Relaxed structures: amorphous SiO2/HfO2 with an oxide layer of 50% B and 50% Eu

Each slab has the added oxide between SiO2 below and HfO2 above. Learned potentials melted, quenched and relaxed it. DFT then relaxed only its middle, for up to 12 steps.

A slab (B4Eu4Hf24O108Si24), relaxed in r2SCAN:
164
Lattice="10.5 0 0 0 10.5 0 0 0 30" pbc="T T F"
O 4.485 0.013 5.209
O 4.401 7.62 5.272
O 4.502 2.638 5.756
O 2.312 8.982 5.849
Si 3.951 9.093 5.808
O 3.802 5.15 5.951
Si 5.057 1.201 6.206
O 6.688 1.162 6.371
O 2.048 3.235 6.583
Si 3.596 3.694 6.6
Si 4.222 6.594 6.553
O 0.42 6.954 6.986
Si 1.615 8.083 7.059
O 10.227 4.294 7.209
O 8.996 0.065 7.258
O 5.656 6.439 7.295
O 4.698 9.013 7.272
O 8.428 6.353 7.484
O 2.917 7.122 7.467
Si 7.608 0.792 7.687
O 4.47 0.941 7.723
Si 0.862 3.185 7.684
Si 9.959 5.845 7.725
O 0.477 1.61 7.867
O 0.916 9.347 7.859
Si 10.395 0.1 8.12
O 4.059 3.789 8.147
Si 6.963 6.134 8.187
Si 5.059 10.08 8.42
O 6.933 4.547 8.478
O 8.03 2.126 8.559
O 6.671 10.283 8.586
O 1.39 3.783 9.11
O 10.336 5.884 9.308
Si 7.156 3.225 9.392
O 5.743 2.479 9.526
Si 4.303 3.184 9.635
O 6.924 6.98 9.564
O 4.11 9.789 9.658
O 9.922 10.484 9.661
Si 0.839 4.917 10.155
O 3.55 2.086 10.618
O 4.365 4.48 10.606
O 2.124 5.779 10.713
O 7.586 3.545 10.95
O 8.254 8.817 10.909
Si 9.668 9.563 10.949
Si 7.03 7.782 10.961
O 0.352 8.462 11.068
O 5.659 8.566 11.207
Si 4.247 9.282 11.174
O 0.085 4.171 11.323
Si 3.394 5.307 11.605
O 2.948 8.434 11.574
Si 4.259 1.614 12.036
O 4.353 0.027 12.164
O 9.787 0.102 12.208
Si 1.481 8.399 12.22
O 5.73 2.223 12.299
O 4.413 6.368 12.263
O 7.073 6.826 12.265
Si 6.917 3.317 12.455
O 2.781 4.455 12.857
O 6.201 4.618 13.118
Si 5.817 6.178 13.073
O 1.288 7.085 13.144
B 0.266 0.131 13.175
Eu 10.243 3.241 13.157
O 1.291 9.715 13.178
O 3.292 1.996 13.271
O 8.074 2.882 13.503
O 0.263 1.181 14.044
Si 3.058 3.381 14.034
O 9.343 7.736 14.075
Si 0.061 6.747 14.186
O 10.319 5.126 14.291
O 5.477 6.799 14.547
O 8.006 0.003 14.75
O 1.698 3.206 14.916
O 4.29 3.736 15.028
B 6.77 10.126 15.12
O 6.615 8.723 15.212
B 5.427 7.985 15.258
O 5.875 0.5 15.649
O 0.674 6.885 15.717
Eu 8.106 1.991 15.879
O 0.474 9.874 15.928
O 2.901 0.41 15.995
Hf 1.152 1.219 15.995
O 4.376 8.473 15.963
Eu 9.015 8.827 16.012
B 4.02 4.508 16.123
O 2.947 5.399 16.136
Hf 0.799 4.817 16.217
O 10.19 2.934 16.468
Eu 2.097 8.453 16.496
Hf 4.585 10.437 17.113
O 8.792 0.38 17.331
O 4.675 4.357 17.32
O 6.957 2.687 17.471
O 9.979 5.298 17.648
O 1.733 3.984 17.864
O 1.02 1.207 18.082
O 10.014 8.551 18.078
O 4.107 1.562 18.226
O 1.935 6.931 18.297
O 2.909 9.604 18.336
Hf 3.208 5.36 18.387
O 5.86 9.72 18.462
Hf 9.923 0.013 18.848
Hf 5.671 2.91 18.794
Hf 0.003 3.451 18.784
O 7.737 6.813 18.838
O 4.414 6.907 19.033
Hf 9.682 6.809 19.122
Hf 2.595 0.954 19.501
O 6.395 4.422 19.729
O 9.496 1.976 19.782
Hf 6.117 6.342 19.942
Hf 2.708 8.113 19.87
O 3.595 4.397 20.018
O 10.237 4.981 20.096
O 6.234 1.487 20.214
Hf 6.744 9.934 20.199
O 1.381 2.816 20.261
O 8.724 9.759 20.299
O 0.729 7.942 20.393
O 0.898 0.23 20.599
O 3.309 9.899 20.799
O 3.718 1.875 20.94
O 6.484 8.086 20.998
O 9.005 7.021 21.187
O 3.341 7.22 21.48
Hf 0.001 1.893 21.628
Hf 2.768 3.653 21.682
O 6.055 5.758 22.016
Hf 10.079 8.834 21.969
Hf 5.407 1.876 22.096
Hf 10.179 5.467 22.094
O 6.236 10.33 22.172
O 1.691 5.2 22.317
Hf 2.595 0.109 22.552
O 9.785 3.534 22.598
Hf 7.457 7.152 22.633
O 9.743 0.366 22.695
O 1.843 2.037 22.724
O 4.476 3.661 22.826
O 7.264 2.241 22.89
O 1.309 9.164 22.856
O 0.223 7.075 23.104
Hf 2.314 7.233 23.107
O 8.521 5.574 23.34
O 8.399 8.832 23.251
O 4.311 0.852 23.376
Hf 8.033 0.49 23.81
Hf 5.118 5.374 23.849
O 3.431 8.966 23.808
Hf 5.351 9.417 23.789
Hf 8.157 3.617 24.024
O 5.916 7.445 23.96
O 3.364 6.106 24.351
O 6.503 4.376 24.823
O 8.755 1.961 24.929
O 6.591 10.298 24.98

A slab (B4Eu4Hf24O108Si24), relaxed in r2SCAN:
164
Lattice="10.5 0 0 0 10.5 0 0 0 29" pbc="T T F"
O 0.985 2.749 5.276
O 1.237 5.369 5.402
O 4.037 5.784 5.473
O 2.121 0.061 5.65
O 2.299 7.861 5.627
O 10.129 0.573 5.65
O 9.185 4.072 5.858
Si 1.067 1.28 5.985
O 7.373 2.01 6.038
Si 0.334 4.105 5.973
O 6.572 4.59 5.961
Si 2.515 6.272 5.95
O 6.233 7.219 6.021
O 8.583 8.67 5.955
Si 5.492 5.781 6.287
Si 7.741 3.559 6.489
Si 1.964 9.177 6.525
O 6.373 9.893 6.495
Si 9.562 9.841 6.563
Si 7.108 8.425 6.654
Si 7.122 0.737 7.053
O 0.416 9.106 7.075
O 8.574 0.166 7.58
O 1.441 1.63 7.554
O 0.587 4.054 7.574
O 2.531 6.176 7.568
O 5.068 5.57 7.848
O 2.905 9.26 7.851
O 7.752 3.458 8.145
O 3.155 3.699 8.118
O 7.347 8.009 8.213
O 6.284 1.317 8.309
Si 1.657 3.068 8.29
Si 3.575 5.255 8.402
Si 6.911 2.57 9.217
Si 2.929 9.103 9.461
O 9.424 9.091 9.628
Si 7.892 8.502 9.663
O 1.214 2.967 9.848
O 5.991 3.676 9.988
O 3.368 5.504 9.954
O 1.488 8.561 9.977
O 3.163 0.071 10.066
O 4.035 8.046 10.057
O 6.913 9.654 10.212
O 7.728 1.725 10.353
O 8.056 7.256 10.704
Si 0.145 9.07 10.676
Si 4.053 6.642 10.881
O 5.312 1.155 10.961
Si 6.811 0.545 11.054
O 5.536 6.058 11.195
O 0.397 0.053 11.301
Si 3.789 0.844 11.338
Si 1.542 2.985 11.426
Si 6.06 4.505 11.386
O 2.94 2.201 11.617
O 10.294 8.063 11.934
O 7.538 4.446 12
O 1.481 4.497 12.013
O 3.102 6.673 12.191
Si 8.79 7.331 12.161
B 0.057 0.83 12.365
O 0.421 2.176 12.368
O 5.053 3.828 12.447
O 7.182 0.302 12.567
O 3.736 10.408 12.65
O 9.158 5.907 12.816
B 8.456 4.73 12.991
Si 2.237 5.551 13.014
O 8.026 8.266 13.182
O 9.867 0.374 13.456
B 4.625 4.141 13.698
O 3.269 4.534 13.807
O 8.686 3.942 14.071
Hf 8.082 10.048 14.137
Si 3.384 0.271 14.213
O 1.452 6.294 14.186
O 1.798 0.112 14.348
Eu 0.811 8.568 14.42
O 4.264 1.568 14.684
O 5.311 4.218 14.836
Eu 10.086 2.339 14.923
O 7.603 1.372 15.057
O 4.14 9.685 15.189
O 9.379 8.917 15.504
O 6.804 9.458 15.611
O 4.166 6.933 15.745
Hf 5.762 0.761 15.82
O 1.576 3.006 15.924
O 7.067 6.398 15.972
Eu 7.215 3.91 16.069
Eu 3.048 4.892 16.088
O 1.798 8.402 16.342
Si 5.535 6.556 16.515
O 9.295 3.279 16.695
Hf 7.941 8.165 16.738
Hf 3.875 8.796 16.962
O 6.124 2.198 17.149
B 1.956 2.546 17.169
O 5.224 5.16 17.299
O 5.629 7.814 17.543
O 4.912 0.004 17.565
O 1.849 1.26 17.582
O 9.21 0.888 17.718
O 1.976 6.089 17.706
O 9.495 6.962 17.658
O 2.531 3.524 18.015
Hf 0.917 7.789 18.033
O 7.881 9.008 18.47
Hf 9.198 2.676 18.569
O 7.82 4.243 18.574
O 2.709 8.967 18.614
Hf 5.512 1.497 18.966
O 0.266 9.337 19.135
O 10.484 4.138 19.162
Hf 1.92 0.234 19.292
O 5.15 3.37 19.303
Hf 1.93 4.971 19.338
Hf 9.062 5.719 19.254
Hf 9.014 10.3 19.311
Hf 5.595 5.202 19.35
O 7.469 1.385 19.714
O 3.677 1.141 19.815
O 0.166 1.357 19.828
O 3.765 5.962 19.753
O 7.259 6.419 19.822
O 0.476 6.544 19.792
O 5.538 0.002 21.438
O 9.039 0.001 21.433
O 2.027 5.25 21.442
O 5.536 5.255 21.438
O 9.033 5.254 21.444
O 2.029 10.498 21.44
O 2.031 2.522 21.64
O 5.534 2.526 21.63
O 9.033 2.529 21.632
O 2.042 7.775 21.637
O 5.541 7.778 21.628
O 9.044 7.776 21.637
Hf 0.28 1.408 21.923
Hf 3.784 1.411 21.925
Hf 7.286 1.41 21.919
Hf 0.29 6.659 21.93
Hf 3.79 6.662 21.924
Hf 7.29 6.661 21.924
Hf 2.032 3.993 23.025
Hf 5.535 3.995 23.019
Hf 9.033 3.994 23.025
Hf 2.042 9.244 23.025
Hf 5.543 9.243 23.02
Hf 9.043 9.247 23.021
O 0.285 0.033 23.395
O 3.787 0.035 23.393
O 7.295 0.035 23.389
O 7.282 2.844 23.448
O 0.284 5.283 23.402
O 3.783 5.285 23.391
O 7.281 5.287 23.397
O 7.29 8.094 23.45
O 0.279 2.842 23.452
O 3.786 2.846 23.45
O 0.295 8.091 23.457
O 3.797 8.094 23.452

A slab (B4Eu4Hf24O108Si24), relaxed in r2SCAN:
164
Lattice="10.5 0 0 0 10.5 0 0 0 29" pbc="T T F"
O 3.092 10.142 5.238
O 5.09 1.649 5.255
O 2.459 2.173 5.271
O 7.808 2.2 5.52
O 2.63 7.328 5.545
Si 3.602 1.123 5.74
O 10.441 2.784 5.835
O 6.095 4.151 5.782
O 2.141 4.635 5.928
O 9.418 0.23 5.998
Si 6.279 2.517 5.972
O 0.182 6.115 5.99
Si 3.26 8.761 6.088
Si 1.507 3.139 6.167
Si 9.194 1.832 6.297
Si 1.749 6.162 6.321
O 4.846 8.746 6.311
O 8.343 5.433 6.427
O 9.32 8.074 6.555
O 6.265 6.781 6.727
Si 6.777 5.261 6.772
O 7.219 9.412 6.85
Si 9.443 6.507 6.926
Si 8.832 9.543 6.951
Si 6.088 8.315 7.217
O 3.617 1.126 7.371
O 6.202 2.205 7.571
O 2.619 8.9 7.566
O 1.699 2.822 7.762
O 8.988 1.961 7.921
O 1.749 6.509 7.928
O 6.53 4.688 8.272
Si 3.077 2.262 8.398
O 9.324 9.931 8.45
O 4.138 3.494 8.498
Si 5.746 3.326 8.649
O 9.465 6.393 8.558
Si 2.61 7.685 8.64
O 5.972 8.357 8.85
O 3.969 6.852 8.954
Si 8.845 0.825 9.136
O 7.278 0.729 9.587
O 2.788 1.468 9.774
Si 5.101 7.53 9.91
Si 9.411 6.525 10.147
O 2.021 8.167 10.062
O 6.238 3.097 10.151
O 8.402 7.805 10.444
O 9.576 1.014 10.597
Si 6.524 1.619 10.709
O 5.975 6.437 10.708
O 0.316 6.502 10.903
O 5.063 1.058 10.979
O 8.423 5.504 11.033
O 4.576 8.577 11.007
Si 3.48 1.295 11.217
Si 7.432 6.787 11.308
Si 1.503 7.46 11.444
O 7.445 1.71 12.018
O 2.967 2.59 12.015
Si 8.882 0.93 12.096
O 3.272 0.007 12.167
O 2.627 6.539 12.172
O 0.983 8.627 12.428
Si 4.408 9.351 12.408
O 8.521 9.91 12.597
O 7.288 7.449 12.775
O 5.913 9.695 13.002
O 9.728 1.717 13.206
B 2.999 5.735 13.227
Si 7.376 9.01 13.322
Si 2.862 3.115 13.535
O 2.232 4.601 13.472
O 3.711 8.522 13.573
B 1.005 8.9 13.784
O 4.107 5.935 14.033
O 4.343 3.068 14.182
O 0.92 10.15 14.285
O 2.088 2.107 14.555
O 1.049 7.84 14.663
Hf 0.159 1.388 14.864
O 7.688 8.793 14.891
Eu 5.608 4.461 15.244
Hf 4.263 7.77 15.252
O 5.952 6.769 15.732
O 9.493 6.194 15.778
O 5.987 2.019 15.864
Eu 3.83 1.49 15.978
O 10.436 3.097 15.978
O 4.16 9.668 16.127
O 9.471 0.528 16.23
Hf 7.835 7.398 16.345
O 2.892 6.948 16.397
O 7.702 3.403 16.507
Hf 0.7 7.229 16.453
B 7.052 2.201 16.664
Hf 9.452 4.466 16.85
O 4.105 3.93 16.914
O 9.602 8.355 17.24
O 7.665 5.735 17.537
O 0.86 5.451 17.646
O 2.252 1.072 17.74
O 7.35 1.317 17.741
O 7.149 8.751 17.737
Hf 8.701 10.176 17.726
B 4.787 3.558 18.063
O 1.516 8.261 18.056
Eu 3.366 9.515 18.191
Eu 3.349 5.932 18.294
O 4.847 2.258 18.432
O 4.615 7.653 18.737
O 5.334 4.626 18.759
O 9.299 4.212 18.901
O 10.157 10.426 19.11
Hf 7.298 4.962 19.306
Hf 1.202 1.315 19.355
Hf 6.205 8.511 19.525
O 5.028 10.217 19.494
Hf 6.272 1.323 19.562
Hf 0.444 5.126 19.639
Hf 0.403 8.459 19.634
O 9.893 6.825 19.781
O 1.618 3.258 19.858
O 2 6.559 20.026
O 7.519 10.201 19.964
O 7.222 3.064 20.068
O 7.178 6.772 20.083
O 2.039 10.146 20.053
O 6.089 1.445 21.667
O 0.839 1.45 21.655
O 0.835 4.946 21.656
O 6.084 4.94 21.669
O 0.837 8.447 21.657
O 6.086 8.436 21.668
O 3.368 1.445 21.851
O 8.617 1.443 21.861
O 3.364 4.949 21.853
O 8.611 4.94 21.869
O 3.366 8.447 21.853
O 8.614 8.442 21.864
Hf 2.251 3.196 22.134
Hf 2.25 6.697 22.137
Hf 2.251 10.197 22.137
Hf 7.5 3.19 22.155
Hf 7.5 6.691 22.155
Hf 7.503 10.192 22.151
Hf 4.835 1.443 23.248
Hf 10.092 1.444 23.246
Hf 4.833 4.944 23.249
Hf 10.092 4.941 23.247
Hf 4.833 8.443 23.249
Hf 10.09 8.443 23.247
O 0.887 3.196 23.613
O 6.13 3.19 23.628
O 0.886 6.694 23.614
O 6.131 6.689 23.628
O 0.885 10.199 23.612
O 6.129 10.193 23.618
O 3.688 3.196 23.664
O 8.945 3.19 23.681
O 3.687 6.697 23.668
O 8.946 6.694 23.677
O 3.687 10.195 23.671
O 8.944 10.194 23.677

A slab (B4Eu4Hf24O108Si24), relaxed in r2SCAN:
164
Lattice="10.5 0 0 0 10.5 0 0 0 29" pbc="T T F"
O 4.387 8.602 5.225
O 2.157 7.042 5.364
O 7.006 9.18 5.39
O 1.742 9.541 5.443
O 4.971 0.527 5.635
O 9.665 8.575 5.652
Si 2.89 8.423 5.8
Si 5.517 9.542 5.941
O 10.315 5.756 6.044
O 5.868 2.868 6.079
O 2.182 4.626 6.104
O 7.888 6.806 6.148
O 10.125 0.453 6.172
O 8.047 4.34 6.249
Si 8.16 8.385 6.223
Si 1.388 6 6.342
Si 0.329 9.527 6.262
O 3.144 2.26 6.387
Si 4.702 1.822 6.546
O 0.4 2.81 6.563
Si 8.85 5.644 6.713
Si 1.938 3.24 6.867
Si 7.188 3.207 6.971
Si 9.874 1.693 7.144
O 8.286 2.009 7.126
O 3.113 8.473 7.417
O 5.635 9.435 7.555
O 8.072 8.752 7.818
O 0.643 9.047 7.8
O 1.496 6.551 7.873
O 4.987 1.571 8.138
O 8.966 5.626 8.336
Si 1.843 8.073 8.341
O 6.578 3.609 8.441
O 1.97 3.516 8.452
O 10.328 1.296 8.629
Si 6.776 9.222 8.681
Si 5.477 2.652 9.272
O 7.333 0.003 9.497
O 6.153 8.167 9.705
Si 8.908 6.197 9.855
O 2.275 8.25 9.887
O 4.051 3.102 10.006
Si 2.334 3.216 9.977
B 6.153 6.822 10.05
O 9.628 7.665 10.073
Si 10.479 1.175 10.204
O 5.063 6.089 10.207
O 7.383 6.263 10.308
O 1.4 1.939 10.539
O 6.35 2.11 10.533
Si 7.556 1.034 10.713
O 0.006 10.127 10.701
O 9.035 1.748 10.752
O 2.088 4.46 10.905
O 9.603 5.155 10.884
Si 10.021 8.683 11.276
Si 2.443 8.245 11.501
Eu 3.913 5.18 11.753
O 0.891 8.068 12.026
O 7.433 0.225 12.105
O 2.875 9.736 12.123
O 3.318 7.19 12.28
Si 9.405 4.843 12.456
O 9.085 8.717 12.569
O 7.836 4.406 12.698
O 10.406 3.611 12.85
O 5.182 3.913 13.348
B 1.13 3.488 13.402
O 9.767 6.007 13.474
Si 7.78 0.61 13.635
Si 6.771 3.68 13.638
O 2.204 4.288 13.611
O 7.089 2.088 13.719
Si 2.871 10.096 13.684
O 9.405 0.739 13.976
O 1.335 2.18 13.976
O 3.808 0.836 14.137
Eu 10.325 7.877 14.134
O 1.298 10.154 14.245
Si 0.367 1.002 14.578
O 3.622 8.954 14.631
O 7.051 10.172 14.729
Eu 3.587 2.972 14.779
O 6.971 4.027 15.246
O 2.103 7.272 15.447
B 3.369 7.792 15.353
Eu 5.22 10.408 15.792
B 6.875 2.793 15.863
O 5.563 2.241 16.039
O 4.455 7.347 16.073
O 0.365 1.287 16.17
O 7.957 2.125 16.35
O 9.872 6.899 16.304
O 1.34 4.259 16.692
O 3.168 1.771 16.849
Hf 1.22 6.171 16.922
Hf 1.324 2.341 17.48
O 3.799 9.414 17.695
O 3.713 4.041 17.836
O 9.931 9.12 17.806
O 6.773 8.283 17.945
Hf 8.907 7.463 17.95
Hf 4.682 7.649 18.024
Hf 4.767 2.376 18.108
O 6.579 3.484 18.134
O 6.331 0.758 18.2
O 9.964 3.038 18.233
Hf 8.116 2.162 18.286
O 2.827 6.59 18.262
O 0.134 6.327 18.67
O 1.295 0.791 18.922
O 8.237 5.801 18.967
O 5.143 6.136 19.333
Hf 6.848 9.746 19.425
Hf 3.064 10.102 19.443
O 8.56 0.604 19.456
O 3.996 1.252 19.494
Hf 10.048 4.606 19.503
Hf 3.324 4.977 19.456
Hf 10.31 10.006 19.477
Hf 6.627 4.819 19.591
O 1.489 3.955 19.826
O 4.941 8.904 19.916
O 4.902 3.635 20.04
O 8.524 8.599 19.958
O 1.444 8.897 20.031
O 8.32 3.492 20.052
O 3.183 4.738 21.624
O 6.685 4.735 21.623
O 10.183 4.738 21.623
O 3.19 9.984 21.619
O 6.685 9.987 21.622
O 10.191 9.989 21.619
O 3.186 2.21 21.81
O 6.682 2.21 21.814
O 10.184 2.212 21.817
O 3.184 7.459 21.82
O 6.688 7.457 21.811
O 10.18 7.461 21.818
Hf 1.435 3.328 22.103
Hf 4.933 3.329 22.105
Hf 8.432 3.327 22.105
Hf 1.433 8.575 22.102
Hf 4.937 8.575 22.104
Hf 8.434 8.577 22.102
Hf 3.187 0.74 23.201
Hf 6.683 0.742 23.206
Hf 10.186 0.74 23.203
Hf 3.181 5.989 23.21
Hf 6.684 5.991 23.207
Hf 10.179 5.99 23.208
O 1.438 1.886 23.626
O 4.932 1.89 23.633
O 8.432 1.89 23.632
O 1.432 4.694 23.579
O 4.931 4.697 23.58
O 8.432 4.697 23.578
O 1.428 7.136 23.632
O 4.937 7.138 23.631
O 8.43 7.142 23.638
O 1.438 9.944 23.574
O 4.938 9.947 23.576
O 8.438 9.95 23.571

A slab (B4Eu4Hf24O108Si24), relaxed in r2SCAN:
164
Lattice="10.5 0 0 0 10.5 0 0 0 29" pbc="T T F"
O 1.002 2.716 5.394
O 2.278 7.878 5.416
O 2.104 0.169 5.457
O 9.487 4.816 5.512
O 1.642 5.239 5.523
O 3.65 2.209 5.66
O 10.461 9.365 5.719
Si 0.465 4.179 5.936
Si 2.14 1.703 6.009
Si 1.547 9.244 5.998
O 4.192 6.049 6.101
Si 2.596 6.413 6.121
O 9.032 7.354 6.102
O 7.857 9.764 6.065
O 6.905 5.936 6.16
O 5.622 3.816 6.258
O 6.033 1.217 6.431
Si 8.516 5.862 6.373
Si 9.152 8.893 6.53
Si 4.952 2.414 6.607
Si 5.515 5.344 6.774
Si 6.982 0.121 7.133
O 0.287 3.91 7.527
O 2.01 1.713 7.645
O 1.738 9.137 7.601
O 2.138 6.531 7.676
O 8.753 5.523 7.937
O 6.092 9.52 7.963
O 8.085 0.843 8.117
O 4.447 2.524 8.158
O 9.304 9.105 8.166
O 5.449 5.414 8.41
O 3.814 0.083 8.525
Si 2.284 7.912 8.498
Si 9.769 4.477 8.627
Si 3.244 1.565 8.687
O 3.886 8.082 8.747
Si 4.805 9.402 8.934
Si 8.795 10.23 9.208
O 8.975 3.457 9.605
O 0.087 5.427 9.698
O 1.57 8.018 9.908
Si 5.374 5.126 10.001
O 10.034 0.264 10.139
O 2.817 2.006 10.137
O 7.794 9.464 10.303
O 4.082 4.274 10.447
O 5.206 9.715 10.441
O 6.703 4.364 10.525
O 5.214 6.577 10.684
B 0.871 5.287 10.8
Si 8.097 3.689 10.966
O 1.52 4.104 11.019
Si 2.93 3.337 11.059
Si 6.508 9.418 11.306
Si 1.664 7.8 11.516
Si 0.15 0.07 11.645
O 7.892 2.197 11.569
O 1.049 6.316 11.703
O 3.228 7.847 11.979
O 0.66 9.045 12.014
O 1.28 1.087 12.102
Si 4.716 7.137 12.135
O 8.824 4.496 12.168
O 6.766 0.102 12.378
O 5.955 8.276 12.355
O 3.251 2.765 12.527
O 9.349 0.265 12.683
Si 7.953 1.161 12.782
Si 2.477 1.489 13.214
O 4.76 5.987 13.216
O 3.476 0.245 13.485
Si 8.715 4.786 13.799
O 9.436 6.258 13.901
O 7.565 1.528 14.277
O 7.201 4.609 14.35
O 0.84 7.598 14.303
Eu 9.651 9 14.381
Eu 5.544 10.068 14.359
O 1.813 1.811 14.627
B 0.126 6.521 14.646
O 9.433 3.667 14.79
Hf 4.678 5.01 14.961
O 4.146 8.46 14.984
O 2.871 4.504 15.058
O 7.459 9.016 15.078
Eu 2.564 10.169 15.634
O 0.273 10.18 15.687
Hf 7.606 3.052 15.787
O 5.577 3.328 15.777
O 0.28 5.842 15.803
Eu 1.176 3.579 16.011
O 4.738 0.385 16.161
O 4.787 6.519 16.201
B 4.341 7.802 16.182
B 7.782 8.62 16.356
O 9.074 8.159 16.589
O 7.405 4.31 17.331
O 4.035 8.571 17.321
O 1.861 1.073 17.374
O 6.877 8.802 17.387
O 6.908 1.635 17.463
O 9.558 1.581 17.48
O 1.294 8.474 17.572
Hf 0.193 6.771 17.674
Hf 0.143 10.43 17.71
Hf 5.43 3.221 17.87
O 3.734 4.145 17.879
O 1.028 4.96 17.855
Hf 5.26 10.288 18.008
O 4.5 1.636 18.552
O 9.048 6.632 18.777
Hf 8.226 1.48 19.032
O 9.094 9.991 18.975
Hf 2.736 8.274 19.136
Hf 2.62 1.334 19.227
Hf 7.94 4.884 19.213
Hf 2.516 5.01 19.183
O 3.704 6.633 19.237
Hf 7.809 8.33 19.213
O 3.785 9.998 19.343
O 9 3.264 19.447
O 6.38 3.456 19.615
O 1.19 6.793 19.583
O 6.607 10.144 19.582
O 1.226 10.326 19.581
O 1.753 3.114 19.674
O 6.707 6.704 19.661
O 2.488 1.457 21.274
O 7.735 1.453 21.262
O 2.492 4.955 21.28
O 7.738 4.96 21.264
O 2.489 8.45 21.273
O 7.737 8.452 21.268
O 5.209 1.446 21.462
O 10.464 1.456 21.463
O 5.214 4.949 21.471
O 10.465 4.952 21.468
O 5.212 8.446 21.468
O 10.463 8.454 21.462
Hf 6.325 3.198 21.746
Hf 1.082 3.204 21.762
Hf 1.083 6.703 21.759
Hf 6.331 6.699 21.756
Hf 1.08 10.203 21.753
Hf 6.326 10.198 21.751
Hf 8.992 1.453 22.847
Hf 3.744 1.445 22.859
Hf 3.747 4.946 22.864
Hf 8.992 4.952 22.851
Hf 3.744 8.445 22.859
Hf 8.995 8.453 22.85
O 2.453 3.198 23.237
O 7.7 3.205 23.213
O 2.452 6.705 23.236
O 7.702 6.704 23.23
O 2.453 10.202 23.225
O 7.7 10.209 23.22
O 4.896 3.192 23.281
O 10.14 3.201 23.283
O 4.896 6.695 23.286
O 10.142 6.705 23.277
O 4.895 10.195 23.284
O 10.142 10.203 23.276

A slab (B4Eu4Hf24O108Si24), relaxed in r2SCAN:
164
Lattice="10.5 0 0 0 10.5 0 0 0 29" pbc="T T F"
O 3.56 4.599 5.318
O 1.228 3.155 5.52
O 5.62 2.829 5.644
O 6.222 5.467 5.572
O 1.014 5.761 5.67
O 0.452 0.403 5.915
O 6.392 0.08 6.029
Si 5.069 4.354 5.964
Si 2.032 4.522 5.969
O 8.871 6.285 5.985
O 6.923 8.059 6.093
O 0.21 8.219 6.175
Si 7.275 6.494 6.327
Si 0.953 1.858 6.481
Si 10.4 6.647 6.472
Si 6.131 1.59 6.596
Si 10.399 9.663 6.848
Si 7.186 9.444 6.908
O 8.786 9.761 7.018
O 2.431 1.623 7.091
O 7.603 1.926 7.155
O 10.278 2.245 7.536
O 4.848 4.446 7.571
O 2.263 4.556 7.581
O 5.017 1.381 7.749
O 8.531 4.134 7.911
O 7.056 6.276 7.918
Si 8.781 2.547 8.043
O 0.083 6.417 8.082
Si 3.51 1.493 8.283
O 0.661 9.747 8.293
O 6.623 9.384 8.443
Si 3.548 4.322 8.54
Si 7.683 5.137 8.849
O 2.683 8.052 8.853
O 3.064 0.186 9.092
O 3.448 2.837 9.188
Si 1.981 9.486 9.205
O 8.676 1.991 9.532
O 5.167 7.584 9.541
O 3.528 5.532 9.584
Si 10.385 5.905 9.556
O 8.808 5.834 9.816
Si 3.659 7.115 9.789
Si 6.063 8.881 9.892
O 0.57 4.487 9.985
O 6.706 4.562 10.024
O 0.547 6.986 10.564
O 5.144 9.947 10.733
O 1.655 9.485 10.809
O 7.253 8.377 10.881
Si 8.57 2.031 11.13
O 3.259 7.397 11.326
Si 0.577 3.913 11.507
O 8.732 0.508 11.635
O 7.138 2.595 11.589
O 3.502 1.347 11.741
O 9.784 2.965 11.7
Si 6.706 4.186 11.659
O 1.934 3.126 11.794
Si 2.385 8.593 11.949
Si 4.514 0.115 12.103
Si 0.207 6.879 12.145
B 2.388 1.915 12.296
O 9.167 7.207 12.291
O 5.346 4.65 12.372
Si 7.746 7.983 12.364
O 0.399 5.259 12.524
O 7.79 4.787 12.752
O 3.448 9.464 12.833
O 1.253 7.885 12.898
B 8.936 10.475 12.871
O 5.609 0.485 13.151
O 8.203 9.346 13.224
O 1.725 1.302 13.314
O 6.763 7.258 13.393
O 9.793 0.479 13.76
Hf 5.974 5.207 14.248
Si 0.455 1.47 14.35
Eu 9.294 4.813 14.354
O 10.438 2.974 14.508
O 6.294 3.382 14.802
O 9.792 7.11 14.904
Eu 5.996 1.198 15.168
Eu 3.646 8.883 15.31
O 5.649 9.114 15.344
O 4.536 6.005 15.45
Eu 7.614 8.398 15.362
O 7.612 5.777 15.591
O 0.908 0.766 15.725
O 4.014 0.495 16.041
O 7.81 0.128 16.093
B 10.158 7.194 16.179
O 0.914 6.844 16.607
B 0.968 5.599 17.245
O 9.182 7.597 17.159
O 3.332 7.779 17.269
O 10.233 4.945 17.384
Hf 4.33 5.967 17.436
O 6.063 4.697 17.48
O 6.175 7.258 17.513
O 6.056 1.757 17.636
O 2.543 2.342 17.65
O 9.583 2.253 17.573
O 2.247 5.156 17.558
Hf 7.677 5.871 17.622
Hf 0.84 1.137 17.657
Hf 4.033 0.935 17.948
Hf 8.105 0.856 17.908
O 9.948 10.245 18.25
O 2.249 10.279 18.259
O 4.613 9.749 18.919
O 7.627 9.661 18.899
Hf 6.073 3.334 19.027
Hf 2.756 8.516 19.024
Hf 9.781 3.614 19.141
O 7.953 4.5 19.053
O 4.288 4.582 19.06
Hf 6.074 8.433 19.146
Hf 9.499 8.506 19.073
Hf 2.496 3.691 19.181
O 0.863 7.782 19.423
O 7.906 7.193 19.511
O 7.794 2.042 19.588
O 0.81 2.094 19.557
O 4.362 2.119 19.603
O 4.358 7.233 19.565
O 0.847 4.663 19.688
O 2.601 3.229 21.206
O 6.103 3.232 21.203
O 9.595 3.235 21.207
O 2.617 8.478 21.199
O 6.11 8.481 21.199
O 9.603 8.483 21.206
O 2.606 0.703 21.395
O 6.11 0.706 21.394
O 9.608 0.705 21.397
O 2.609 5.951 21.398
O 6.109 5.953 21.401
O 9.609 5.957 21.409
Hf 0.857 1.819 21.688
Hf 4.357 1.82 21.683
Hf 7.857 1.824 21.686
Hf 0.861 7.066 21.689
Hf 4.361 7.069 21.685
Hf 7.857 7.072 21.691
Hf 2.607 4.482 22.791
Hf 6.106 4.483 22.791
Hf 9.605 4.484 22.796
Hf 2.611 9.731 22.784
Hf 6.11 9.734 22.783
Hf 9.608 9.735 22.789
O 0.859 0.378 23.214
O 4.358 0.382 23.209
O 7.86 0.384 23.211
O 0.851 3.187 23.162
O 4.356 3.189 23.158
O 7.85 3.19 23.164
O 0.861 5.629 23.221
O 4.355 5.632 23.217
O 7.856 5.634 23.221
O 0.866 8.437 23.155
O 4.365 8.44 23.157
O 7.855 8.442 23.163
